Relaxed structures: Rh(111) on HfO2(−111) (baddeleyite structure)

The metal film is strained to fit the substrate, and the learned potential PET-MAD placed it. DFT then relaxed the substrate's upper half and the film's two nearest planes, with the rest of the film rigid.

The substrate's slab alone (12 Hf and 24 O atoms), relaxed in r2SCAN+rVV10:
36
Lattice="6.7021 0 0 3.222 6.5133 0 0 0 28.0069" pbc="T T F"
O 1.703 1.589 5.5
O 4.651 2.442 5.941
O 3.186 5.781 6.031
Hf 6.648 1.502 6.378
O 6.795 3.618 6.38
Hf 4.805 4.388 6.647
O 6.168 5.974 6.684
Hf 3.057 1.513 6.936
Hf 8.106 5.097 6.925
O 2.854 3.661 7.434
O 5.052 0.548 7.64
O 1.117 1.445 7.983
O 5.04 4.091 8.615
O 7.821 4.788 8.985
O 3.332 1.727 9.221
Hf 3.088 3.913 9.527
O 3.292 5.942 9.63
Hf 4.828 0.315 9.787
Hf 1.358 0.984 9.957
O 6.114 1.894 10.105
Hf 6.303 3.931 10.23
O 6.098 6.084 10.524
O 1.585 3.031 10.762
O 4.363 3.739 11.138
O 8.297 6.378 11.766
O 1.143 0.753 12.1
O 6.553 4.163 12.325
Hf 8.009 2.723 12.814
Hf 6.361 6.307 12.821
O 3.243 1.847 13.067
Hf 4.604 3.433 13.105
O 2.615 4.203 13.366
Hf 9.47 6.32 13.368
O 6.228 2.035 13.71
O 4.759 5.381 13.813
O 7.714 6.234 14.253

The strained film alone (28 Rh atoms), relaxed in r2SCAN+rVV10:
28
Lattice="6.7021 0 0 3.222 6.5133 0 0 0 28.0069" pbc="T T F"
Rh 1.929 0.429 16.193
Rh 4.304 1.359 16.193
Rh 6.679 2.29 16.193
Rh 2.352 3.22 16.193
Rh 4.727 4.151 16.193
Rh 7.103 5.081 16.193
Rh 9.478 6.012 16.193
Rh 3.434 0.064 18.349
Rh 5.809 0.994 18.349
Rh 1.482 1.925 18.349
Rh 3.857 2.855 18.349
Rh 6.232 3.786 18.349
Rh 8.608 4.716 18.349
Rh 4.281 5.647 18.349
Rh 0.61 0.638 20.493
Rh 2.985 1.569 20.493
Rh 5.361 2.499 20.493
Rh 7.736 3.429 20.493
Rh 3.409 4.36 20.493
Rh 5.784 5.29 20.493
Rh 8.159 6.221 20.493
Rh 2.053 0.328 22.68
Rh 4.428 1.258 22.68
Rh 6.803 2.189 22.68
Rh 2.476 3.119 22.68
Rh 4.851 4.05 22.68
Rh 7.226 4.98 22.68
Rh 9.601 5.911 22.68
